Relaxed structures from a DFT study of O on P's site next to a vacancy of Ga in GaP (F-43m)

They can include metastable forms and reference structures, such as a clean host or a free molecule. Learned potentials proposed many of the starting structures, and made any amorphous part.

A periodic cell (Ga127OP127, net moment 2 μB), relaxed in HSE06:
255
Lattice="-10.93 10.93 10.93 10.93 -10.93 10.93 10.93 10.93 -10.93" pbc="T T T"
Ga 8.249 10.866 -8.19
P 12.19 6.859 -6.859
P 9.595 9.453 -6.865
P 6.861 12.27 -6.842
Ga 10.909 5.471 -5.471
Ga 16.383 5.47 -5.47
Ga 8.204 8.179 -5.474
Ga 13.599 8.192 -5.517
Ga 5.474 10.93 -5.468
Ga 10.922 10.865 -5.519
Ga 8.202 13.651 -5.47
Ga 5.462 16.395 -5.458
P 6.832 4.1 -4.1
P 12.292 4.103 -4.103
P 9.552 6.82 -4.084
P 15.003 6.842 -4.129
P 6.835 9.56 -4.103
P 12.291 9.559 -4.103
P 4.103 12.301 -4.098
P 9.574 12.27 -4.13
Ga 5.47 2.739 -2.739
Ga 10.93 2.733 -2.733
Ga 16.407 2.728 -2.728
Ga 8.193 5.461 -2.723
Ga 13.662 5.468 -2.742
Ga 5.466 8.198 -2.734
Ga 10.925 8.193 -2.736
Ga 2.733 10.934 -2.734
Ga 8.2 10.93 -2.742
Ga 5.46 13.675 -2.728
Ga 2.722 16.454 -2.673
P 1.404 1.369 -1.369
P 6.851 1.379 -1.379
P 12.299 1.367 -1.367
P 17.777 1.355 -1.355
P 4.111 4.119 -1.379
P 9.568 4.1 -1.362
P 15.033 4.098 -1.371
P 6.831 6.836 -1.362
P 12.299 6.831 -1.367
P 4.099 9.567 -1.367
P 9.563 9.567 -1.368
P 1.365 12.3 -1.366
P 6.83 12.301 -1.372
P 4.087 15.045 -1.355
P 1.36 17.856 -1.275
Ga 5.49 0.021 -0.021
Ga 10.932 0 0
Ga 16.4 -0.007 0.007
Ga 8.206 2.737 0.003
Ga 13.666 2.734 -0.001
Ga 2.753 2.758 -0.021
Ga 0.002 5.464 0.002
Ga 5.469 5.474 0.003
Ga 10.934 5.467 0.001
Ga 2.732 8.2 0
Ga 8.199 8.202 0.001
Ga 5.466 10.934 -0.001
Ga 2.725 13.668 0.006
Ga 0.238 -0.088 0.088
Ga -0.009 16.45 0.066
O 1.683 -1.049 1.049
P 4.101 1.369 1.328
P 6.827 -1.363 1.363
P 12.299 -1.367 1.367
P 17.765 -1.371 1.371
P -1.273 1.275 1.372
P 9.567 1.366 1.37
P 15.032 1.366 1.366
P 1.369 4.095 1.363
P 6.827 4.095 1.366
P 12.299 4.098 1.368
P 4.098 6.835 1.37
P 9.562 6.83 1.367
P 1.365 9.567 1.367
P 6.83 9.567 1.368
P 4.098 12.3 1.366
P 1.361 15.033 1.37
P -1.331 17.798 1.481
Ga 2.644 -0.088 2.493
Ga 5.454 -2.73 2.73
Ga 10.929 -2.732 2.733
Ga 16.397 -2.736 2.737
Ga 8.196 -0.002 2.73
Ga 13.663 0.006 2.738
Ga 0.002 2.722 2.73
Ga 5.456 2.724 2.728
Ga 10.932 2.735 2.737
Ga 16.413 2.717 2.733
Ga -2.73 5.458 2.731
Ga 2.73 5.464 2.73
Ga 8.196 5.464 2.735
Ga 13.67 5.461 2.733
Ga 0 8.197 2.733
Ga 5.467 8.2 2.737
Ga 10.93 8.198 2.733
Ga 2.738 10.931 2.738
Ga 8.193 10.938 2.733
Ga -0.005 13.666 2.737
Ga 5.449 13.681 2.732
Ga -2.725 16.404 2.75
Ga 2.67 16.446 2.738
P 4.008 -1.372 4.004
P 1.36 1.275 4.004
P 6.823 -4.094 4.094
P 12.295 -4.1 4.1
P 17.746 -4.11 4.11
P 9.563 -1.363 4.101
P 15.029 -1.363 4.099
P 6.821 1.361 4.092
P 12.3 1.379 4.111
P -1.362 4.091 4.094
P 4.092 4.089 4.092
P 9.562 4.099 4.104
P 15.04 4.092 4.1
P -4.1 6.826 4.1
P 1.368 6.831 4.101
P 6.831 6.83 4.104
P 12.298 6.829 4.099
P -1.368 9.563 4.1
P 4.111 9.568 4.111
P 9.561 9.566 4.099
P 1.369 12.297 4.099
P 6.824 12.307 4.1
P -1.379 15.014 4.109
P 4.073 15.059 4.088
Ga 5.405 -0.009 5.406
Ga 2.722 2.673 5.406
Ga 10.927 -5.466 5.466
Ga 16.385 -5.469 5.469
Ga 8.19 -2.731 5.462
Ga 13.661 -2.728 5.463
Ga 10.929 0.008 5.469
Ga 8.19 2.73 5.465
Ga 13.664 2.753 5.486
Ga 0.001 5.458 5.462
Ga 5.462 5.458 5.465
Ga 10.931 5.468 5.472
Ga -2.734 8.195 5.466
Ga 2.74 8.197 5.469
Ga 8.2 8.199 5.472
Ga 0.004 10.929 5.463
Ga 5.485 10.932 5.485
Ga -2.737 13.653 5.469
Ga 2.732 13.672 5.462
Ga 8.197 13.66 5.472
P 6.827 -6.829 6.829
P 12.296 -6.835 6.835
P 9.558 -4.099 6.831
P 15.024 -4.094 6.83
P 6.796 -1.361 6.796
P 12.294 -1.363 6.832
P 4.087 1.355 6.815
P 9.562 1.378 6.838
P -4.097 4.095 6.829
P 1.371 4.064 6.795
P 6.833 4.101 6.835
P -6.838 6.838 6.841
P -1.368 6.826 6.831
P 4.11 6.83 6.838
P 9.568 6.836 6.839
P -4.103 9.564 6.835
P 1.369 9.562 6.832
P -1.362 12.292 6.83
P 4.103 12.301 6.833
P 12.301 4.135 6.866
P 6.866 9.569 6.866
Ga 10.933 -8.206 8.206
Ga 8.197 -5.472 8.2
Ga 13.658 -5.456 8.193
Ga 5.449 -2.732 8.179
Ga 10.925 -2.73 8.195
Ga 2.725 -0.006 8.191
Ga 8.177 0.002 8.177
Ga -0.001 2.717 8.178
Ga 5.46 2.728 8.185
Ga 10.929 2.752 8.214
Ga 2.734 5.445 8.177
Ga -2.74 5.465 8.2
Ga 8.202 5.47 8.209
Ga -5.474 8.202 8.206
Ga 0.002 8.193 8.195
Ga 5.484 8.197 8.213
Ga 10.932 8.2 8.208
Ga -2.724 10.927 8.193
Ga 2.736 10.931 8.196
Ga 8.256 10.92 8.257
P 9.57 -6.841 9.57
P 6.824 -4.1 9.552
P 12.292 -4.095 9.564
P 4.098 -1.366 9.56
P 9.551 -1.362 9.551
P 1.365 1.366 9.56
P 6.83 1.372 9.559
P -1.368 4.092 9.552
P 4.103 4.098 9.559
P 9.574 4.13 9.591
P -4.109 6.838 9.569
P 1.37 6.819 9.551
P 6.861 6.842 9.59
P -6.829 9.602 9.561
P -1.363 9.56 9.564
P 4.102 9.563 9.564
P 9.657 9.558 9.655
Ga 8.256 -8.257 10.94
Ga 5.485 -5.485 10.928
Ga 2.738 -2.738 10.929
Ga 8.193 -2.733 10.922
Ga -0.006 0.006 10.929
Ga 5.466 0.001 10.926
Ga 10.924 0.001 10.924
Ga 2.733 2.734 10.926
Ga 8.2 2.743 10.93
Ga -2.753 2.753 10.928
Ga -5.525 5.524 10.939
Ga -0.001 5.461 10.922
Ga 5.474 5.468 10.93
Ga -2.734 8.2 10.932
Ga 2.733 8.192 10.924
Ga 8.251 8.189 10.996
Ga -8.286 8.437 11.018
P 6.866 -6.866 12.291
P 4.111 -4.111 12.292
P 9.561 -4.099 12.294
P 1.365 -1.367 12.293
P 6.83 -1.368 12.293
P -1.379 1.379 12.292
P 4.099 1.367 12.293
P 9.563 1.368 12.293
P -4.134 4.134 12.29
P 1.364 4.098 12.293
P 6.835 4.103 12.3
P -1.367 6.829 12.293
P 4.099 6.831 12.293
P -6.922 6.926 12.302
Ga 5.467 -2.737 13.66
Ga 2.732 0 13.66
Ga 8.199 -0.001 13.658
Ga -0.005 2.735 13.66
Ga 5.466 2.734 13.662
Ga -2.74 5.468 13.661
Ga 2.731 5.467 13.658
P 4.098 -1.37 15.025
P 1.362 1.366 15.025
P 6.831 1.362 15.024
P -1.372 4.099 15.029
P 4.094 4.099 15.024
Ga 2.73 -2.73 16.396
Ga 0.002 -0.002 16.396
Ga 5.469 -0.003 16.386
Ga 2.729 2.737 16.386
P 4.111 1.379 17.741
P 1.369 -1.363 17.765
P -1.36 1.36 17.771
Ga 2.753 0.021 19.102

A periodic cell (Ga127OP127, charge -1, net moment 1 μB), relaxed in HSE06:
255
Lattice="-10.93 10.93 10.93 10.93 -10.93 10.93 10.93 10.93 -10.93" pbc="T T T"
P 9.589 12.204 -9.489
Ga 8.312 10.845 -7.968
P 6.928 6.925 -6.832
P 6.84 12.295 -6.797
O 9.248 9.883 -6.511
Ga 13.561 8.113 -5.575
Ga 10.709 10.832 -5.562
Ga 5.531 5.523 -5.472
Ga 16.377 5.464 -5.461
Ga 8.313 8.427 -5.549
Ga 5.452 10.949 -5.445
P 9.589 6.905 -4.19
P 12.211 9.54 -4.199
P 6.849 4.114 -4.11
P 12.292 4.1 -4.095
P 17.758 4.096 -4.093
P 4.114 6.84 -4.106
P 14.993 6.842 -4.126
P 6.84 9.597 -4.099
P 9.534 12.293 -4.101
Ga 8.219 5.526 -2.796
Ga 10.928 8.199 -2.75
Ga 5.475 2.746 -2.74
Ga 10.937 2.738 -2.734
Ga 16.405 2.724 -2.718
Ga 2.743 5.467 -2.738
Ga 13.667 5.462 -2.744
Ga 5.481 8.202 -2.742
Ga 2.726 10.928 -2.728
Ga 8.182 10.952 -2.709
Ga 5.457 13.673 -2.721
Ga 2.733 16.401 -2.732
P 6.828 1.371 -1.368
P 12.3 1.364 -1.36
P 17.779 1.355 -1.35
P 4.102 4.101 -1.368
P 9.561 4.13 -1.398
P 15.032 4.096 -1.364
P 1.368 6.827 -1.368
P 6.843 6.837 -1.377
P 12.294 6.833 -1.376
P 4.106 9.563 -1.371
P 9.563 9.567 -1.369
P 1.365 12.294 -1.364
P 4.094 15.034 -1.361
P 1.389 17.771 -1.371
P 6.82 12.309 -1.347
Ga 5.447 0.004 -0.001
Ga 10.93 0 0.002
Ga 2.737 2.721 -0.002
Ga 13.673 2.726 0.003
Ga 8.196 2.752 -0.021
Ga 0.002 5.455 0.003
Ga 5.472 5.466 -0.009
Ga 10.932 5.467 -0.01
Ga 16.402 5.455 0.002
Ga 2.736 8.194 -0.003
Ga 8.202 8.201 -0.001
Ga 13.659 8.196 -0.01
Ga 5.461 10.929 0.01
Ga 10.927 10.93 -0.001
Ga 2.733 13.662 0.007
Ga 0.054 16.385 -0.009
Ga 5.443 16.412 0.018
Ga 16.461 -0.008 0.059
Ga 19.149 2.669 0.062
P 6.819 -1.366 1.367
P 12.299 -1.368 1.368
P 4.063 1.338 1.377
P 9.557 1.375 1.356
P 15.044 1.358 1.376
P 1.364 4.088 1.368
P 6.82 4.091 1.366
P 12.298 4.096 1.362
P 4.1 6.825 1.365
P 9.563 6.827 1.366
P 1.368 9.563 1.364
P 6.833 9.56 1.37
P -1.366 12.294 1.366
P 4.099 12.293 1.372
P 1.389 15.023 1.376
P 4.07 17.763 1.368
P 17.858 -1.368 1.461
P 1.203 20.336 1.455
Ga 2.631 -0.11 2.649
Ga 16.416 -2.732 2.734
Ga 8.187 0.001 2.725
Ga 13.668 -0.005 2.736
Ga -0.002 2.714 2.735
Ga 5.439 2.709 2.722
Ga 10.927 2.731 2.727
Ga 16.411 2.722 2.738
Ga -2.728 5.463 2.737
Ga 2.729 5.454 2.732
Ga 8.19 5.458 2.729
Ga 13.666 5.461 2.73
Ga 0.001 8.197 2.731
Ga 5.463 8.193 2.734
Ga 10.931 8.196 2.732
Ga 2.73 10.932 2.738
Ga 8.198 10.931 2.737
Ga 0.003 13.671 2.729
Ga 5.456 13.672 2.742
Ga -2.676 16.416 2.755
Ga 2.673 16.456 2.793
P 1.203 17.849 3.941
P 6.819 -4.098 4.1
P 12.299 -4.098 4.097
P 4.051 -1.384 4.081
P 9.557 -1.369 4.097
P 15.04 -1.364 4.102
P 1.281 1.265 4.076
P 6.815 1.357 4.097
P 12.295 1.364 4.096
P -1.367 4.095 4.103
P 4.063 4.06 4.102
P 9.558 4.093 4.097
P 15.036 4.093 4.099
P -4.097 6.834 4.096
P 1.368 6.83 4.101
P 6.819 6.817 4.102
P 12.298 6.828 4.098
P -1.364 9.566 4.099
P 4.1 9.562 4.102
P 9.566 9.563 4.101
P -4.094 12.298 4.099
P 1.369 12.3 4.103
P 6.83 12.297 4.1
P -1.341 15.032 4.118
P 4.087 15.037 4.094
Ga 5.428 -0.029 5.437
Ga 2.667 2.661 5.444
Ga 0.091 16.447 5.406
Ga 10.93 -5.463 5.466
Ga 8.187 -2.741 5.467
Ga 13.668 -2.729 5.461
Ga 10.926 -0.005 5.461
Ga 8.186 2.724 5.46
Ga 13.656 2.736 5.463
Ga -2.748 2.756 5.488
Ga 5.443 5.44 5.463
Ga -0.003 5.463 5.466
Ga 10.925 5.462 5.464
Ga -2.732 8.201 5.466
Ga 2.736 8.196 5.471
Ga 8.193 8.19 5.465
Ga -5.462 10.934 5.465
Ga 0.008 10.933 5.471
Ga 5.468 10.93 5.47
Ga -2.716 13.668 5.458
Ga 2.737 13.673 5.472
P 12.3 -6.825 6.83
P 9.557 -4.11 6.84
P 6.815 -1.369 6.823
P 12.295 -1.37 6.83
P 4.078 1.349 6.815
P 9.558 1.362 6.828
P 15.015 1.377 6.843
P -4.11 4.117 6.845
P 1.362 4.084 6.823
P 6.826 4.094 6.834
P 12.295 4.1 6.83
P -6.831 6.836 6.829
P -1.365 6.834 6.835
P 4.104 6.827 6.839
P 9.564 6.83 6.83
P -4.1 9.564 6.833
P 1.38 9.566 6.845
P 6.836 9.563 6.834
P -6.825 12.304 6.83
P -1.363 12.295 6.836
P 4.105 12.295 6.84
Ga 2.667 -0.022 8.126
Ga 10.937 -8.2 8.203
Ga 8.196 -5.487 8.218
Ga 5.439 -2.743 8.175
Ga 10.927 -2.738 8.196
Ga 8.186 -0.005 8.19
Ga -0.005 2.722 8.188
Ga 5.449 2.72 8.186
Ga 10.93 2.728 8.194
Ga -2.736 5.477 8.209
Ga 2.733 5.454 8.193
Ga 8.201 5.465 8.202
Ga -5.474 8.206 8.207
Ga 0.003 8.2 8.202
Ga 5.479 8.196 8.209
Ga 10.933 8.193 8.207
Ga -8.193 10.937 8.209
Ga -2.734 10.932 8.199
Ga 2.756 10.929 8.22
Ga 8.214 10.922 8.204
P 4.063 -1.364 9.526
P 12.292 -9.561 9.566
P 9.561 -6.864 9.595
P 6.821 -4.1 9.557
P 9.558 -1.369 9.559
P 1.362 1.357 9.55
P 6.826 1.369 9.559
P -1.368 4.095 9.56
P 4.106 4.099 9.565
P 9.571 4.098 9.564
P -4.106 6.835 9.572
P 1.373 6.828 9.564
P 6.855 6.842 9.584
P -6.843 9.559 9.572
P -1.367 9.563 9.567
P 4.138 9.566 9.601
P 9.589 9.582 9.568
Ga 8.19 -2.736 10.924
Ga 5.443 -0.003 10.906
Ga 10.925 -0.002 10.928
Ga -2.737 2.743 10.942
Ga 2.732 2.727 10.92
Ga 8.201 2.737 10.931
Ga 0.001 5.464 10.93
Ga 5.481 5.468 10.934
Ga -2.741 8.203 10.935
Ga 2.743 8.197 10.933
Ga 8.254 8.219 10.951
Ga -8.257 8.258 10.992
Ga -10.839 10.87 10.982
P 6.843 -6.843 12.303
P 4.1 -4.101 12.291
P 9.563 -4.1 12.293
P 1.368 -1.365 12.295
P 6.819 -1.364 12.282
P -1.365 1.369 12.299
P 4.104 1.373 12.293
P -4.107 4.106 12.301
P 1.373 4.098 12.294
P 6.855 4.118 12.308
P -1.369 6.83 12.295
P 4.112 6.835 12.3
P 9.592 6.791 12.257
Ga 5.463 -2.731 13.658
Ga 2.736 0.005 13.662
Ga 8.193 -0.001 13.656
Ga 0.003 2.736 13.665
Ga 5.479 2.743 13.662
Ga -2.742 5.47 13.669
Ga 2.743 5.467 13.663
Ga -5.496 8.193 13.659
Ga -0.002 8.196 13.662
P 4.1 -1.364 15.028
P 1.38 1.38 15.032
P -1.367 4.101 15.029
P 4.138 4.135 15.032
Ga 5.461 -5.455 16.394
Ga 2.73 -2.728 16.397
Ga 0.008 0.005 16.398
Ga -2.734 2.734 16.398
Ga 2.756 2.755 16.395
P 1.369 -1.362 17.765
P -1.363 1.37 17.761

A periodic cell (Ga127OP127, charge -2), relaxed in HSE06:
255
Lattice="-10.93 10.93 10.93 10.93 -10.93 10.93 10.93 10.93 -10.93" pbc="T T T"
P 9.591 12.194 -9.49
Ga 8.308 10.82 -7.984
P 6.934 6.906 -6.859
P 6.842 12.286 -6.805
O 9.245 9.883 -6.513
Ga 13.596 8.103 -5.557
Ga 8.308 8.411 -5.575
Ga 10.716 10.821 -5.575
Ga 5.539 5.529 -5.489
Ga 16.381 5.459 -5.461
Ga 5.451 10.947 -5.448
Ga 8.18 13.677 -5.448
P 9.591 6.906 -4.201
P 12.221 9.537 -4.202
P 6.851 4.117 -4.118
P 12.289 4.108 -4.108
P 17.763 4.092 -4.092
P 4.115 6.838 -4.111
P 15.019 6.839 -4.108
P 6.842 9.59 -4.11
P 9.537 12.286 -4.11
Ga 8.222 5.529 -2.807
Ga 10.93 8.198 -2.76
Ga 5.48 2.75 -2.747
Ga 10.942 2.743 -2.744
Ga 16.409 2.718 -2.716
Ga 2.746 5.467 -2.742
Ga 13.669 5.459 -2.749
Ga 5.481 8.204 -2.749
Ga 2.723 10.934 -2.725
Ga 8.181 10.947 -2.718
Ga 5.452 13.676 -2.719
Ga 2.713 16.414 -2.71
P 1.36 1.358 -1.357
P 6.833 1.374 -1.374
P 12.3 1.366 -1.365
P 4.104 4.101 -1.372
P 9.563 4.132 -1.405
P 15.034 4.094 -1.365
P 1.37 6.825 -1.369
P 6.844 6.838 -1.383
P 12.296 6.832 -1.381
P 4.106 9.564 -1.374
P 9.563 9.565 -1.375
P 1.363 12.302 -1.362
P 6.82 12.307 -1.352
P 4.09 15.037 -1.358
P 17.78 1.347 -1.349
P 1.363 17.764 -1.342
Ga 5.452 0.005 -0.007
Ga 10.933 0.001 -0.001
Ga 2.739 2.717 -0.007
Ga 13.676 2.723 0.002
Ga 8.201 2.755 -0.027
Ga 0.004 5.451 0.002
Ga 5.474 5.467 -0.014
Ga 10.934 5.468 -0.014
Ga 16.404 5.452 0.002
Ga 2.736 8.196 -0.004
Ga 8.201 8.202 -0.006
Ga 13.66 8.194 -0.014
Ga 5.457 10.934 0.009
Ga 10.926 10.926 -0.006
Ga 2.713 13.686 0.019
Ga 5.442 16.414 0.019
Ga 16.47 -0.024 0.064
Ga 19.152 2.658 0.064
Ga -0.063 16.464 0.069
Ga 2.664 19.19 0.068
P 6.823 -1.365 1.364
P 17.864 -1.393 1.441
P 4.09 1.358 1.373
P 9.561 1.377 1.353
P 15.045 1.354 1.372
P 1.366 4.084 1.366
P 6.831 4.101 1.362
P 12.3 4.096 1.36
P 17.774 4.083 1.372
P -1.364 6.829 1.365
P 4.101 6.825 1.363
P 9.566 6.83 1.363
P 1.37 9.566 1.363
P 6.831 9.562 1.367
P 4.094 12.302 1.369
P 1.363 15.054 1.369
P 4.074 17.764 1.369
P -1.225 17.886 1.491
P 1.242 20.354 1.491
Ga 2.667 -0.091 2.637
Ga 16.423 -2.732 2.733
Ga 8.19 0.002 2.722
Ga 13.668 -0.004 2.736
Ga 0 2.705 2.733
Ga 5.455 2.721 2.72
Ga 10.928 2.734 2.728
Ga 16.411 2.717 2.738
Ga -2.729 5.46 2.736
Ga 2.73 5.451 2.729
Ga 8.196 5.464 2.73
Ga 13.666 5.461 2.731
Ga 0.002 8.198 2.73
Ga 5.464 8.193 2.734
Ga 10.932 8.195 2.733
Ga 2.731 10.937 2.738
Ga 8.199 10.928 2.737
Ga 0.003 13.692 2.729
Ga 5.456 13.672 2.743
Ga 2.663 16.465 2.795
P 1.241 17.887 3.958
P 6.823 -4.1 4.099
P 4.067 -1.377 4.087
P 9.559 -1.369 4.095
P 15.038 -1.365 4.099
P 1.292 1.264 4.071
P 6.824 1.361 4.095
P 12.295 1.366 4.096
P -1.367 4.09 4.099
P 4.066 4.061 4.099
P 9.562 4.097 4.098
P 15.036 4.091 4.099
P -4.099 6.833 4.096
P 1.367 6.829 4.096
P 6.821 6.818 4.102
P 12.3 6.828 4.1
P -1.363 9.568 4.095
P 4.1 9.564 4.1
P 9.567 9.561 4.103
P -4.093 12.304 4.095
P 1.368 12.305 4.099
P 6.832 12.295 4.099
P 4.088 15.039 4.091
P -1.355 15.06 4.087
Ga 5.439 -0.028 5.436
Ga 2.668 2.658 5.441
Ga -2.704 13.688 5.436
Ga 0.095 16.461 5.373
Ga 10.932 -5.466 5.466
Ga 8.19 -2.743 5.466
Ga 13.668 -2.728 5.461
Ga 10.925 -0.002 5.463
Ga 8.189 2.726 5.461
Ga 13.653 2.741 5.469
Ga 5.443 5.439 5.462
Ga -0.004 5.46 5.461
Ga 10.925 5.467 5.472
Ga -2.731 8.202 5.463
Ga 2.734 8.195 5.466
Ga 8.196 8.187 5.473
Ga -5.458 10.938 5.461
Ga 0.01 10.938 5.466
Ga 5.472 10.927 5.473
Ga 2.739 13.676 5.469
Ga 8.201 13.656 5.473
P 12.3 -6.829 6.831
P 9.56 -4.112 6.841
P 6.824 -1.369 6.825
P 12.295 -1.368 6.831
P 4.081 1.347 6.812
P 9.563 1.365 6.83
P 15.015 1.377 6.842
P -4.11 4.113 6.842
P 1.36 4.083 6.818
P 6.824 4.092 6.829
P 12.293 4.104 6.837
P -6.836 6.834 6.837
P -1.364 6.833 6.831
P 4.097 6.827 6.831
P 9.563 6.83 6.839
P -4.098 9.565 6.83
P 1.379 9.567 6.841
P 6.837 9.561 6.838
P -6.824 12.304 6.829
P -1.363 12.304 6.826
P 4.106 12.295 6.838
Ga 2.668 -0.024 8.123
Ga 10.942 -8.209 8.207
Ga 8.2 -5.491 8.219
Ga 5.455 -2.745 8.186
Ga 10.928 -2.737 8.198
Ga 8.189 -0.003 8.19
Ga -0.006 2.717 8.181
Ga 5.448 2.718 8.183
Ga 10.919 2.742 8.206
Ga -2.737 5.475 8.205
Ga 2.73 5.452 8.188
Ga 8.193 5.459 8.211
Ga -5.474 8.208 8.206
Ga 0.005 8.2 8.198
Ga 5.477 8.185 8.207
Ga 10.933 8.195 8.226
Ga -8.191 10.935 8.21
Ga -2.729 10.938 8.19
Ga 2.759 10.927 8.219
Ga 8.226 10.902 8.223
P 4.065 -1.366 9.525
P 1.36 1.354 9.547
P 9.563 -6.869 9.597
P 6.831 -4.103 9.565
P 9.562 -1.366 9.562
P 6.824 1.365 9.556
P -1.367 4.092 9.556
P 4.097 4.094 9.558
P 9.571 4.109 9.573
P -4.105 6.834 9.568
P 1.372 6.828 9.561
P 6.84 6.838 9.573
P -6.841 9.557 9.573
P -1.366 9.566 9.562
P 4.137 9.564 9.597
P 9.575 9.553 9.595
Ga 8.196 -2.735 10.929
Ga 5.443 -0.003 10.903
Ga 10.925 0.007 10.931
Ga -2.737 2.741 10.939
Ga 2.73 2.723 10.916
Ga 8.193 2.746 10.923
Ga 0.002 5.461 10.926
Ga 5.481 5.459 10.923
Ga -2.739 8.203 10.931
Ga 2.746 8.194 10.932
Ga 8.289 8.102 10.996
Ga -10.834 10.839 10.995
P 4.101 -4.102 12.29
P 1.367 -1.368 12.293
P 6.821 -1.363 12.283
P -1.364 1.366 12.297
P 4.097 1.366 12.292
P 9.563 1.375 12.294
P -4.105 4.104 12.299
P 1.372 4.096 12.293
P 6.84 4.108 12.303
P -1.368 6.828 12.293
P 4.114 6.832 12.297
P 1.369 9.562 12.295
Ga 5.476 2.743 13.65
Ga 8.289 5.531 13.567
Ga 5.464 -2.73 13.657
Ga 2.733 0.001 13.66
Ga 8.196 0.008 13.652
Ga 0.005 2.734 13.664
Ga -2.74 5.467 13.667
Ga 2.746 5.468 13.659
Ga -5.494 8.195 13.659
Ga -0.001 8.195 13.66
P 4.1 -1.364 15.028
P 1.379 1.377 15.032
P -1.366 4.097 15.03
P 4.137 4.132 15.029
P 1.369 6.83 15.026
Ga 5.457 -5.455 16.399
Ga 2.731 -2.727 16.402
Ga 0.01 0.002 16.402
Ga 2.759 2.755 16.392
P 1.368 -1.365 17.769
P -1.363 1.361 17.768
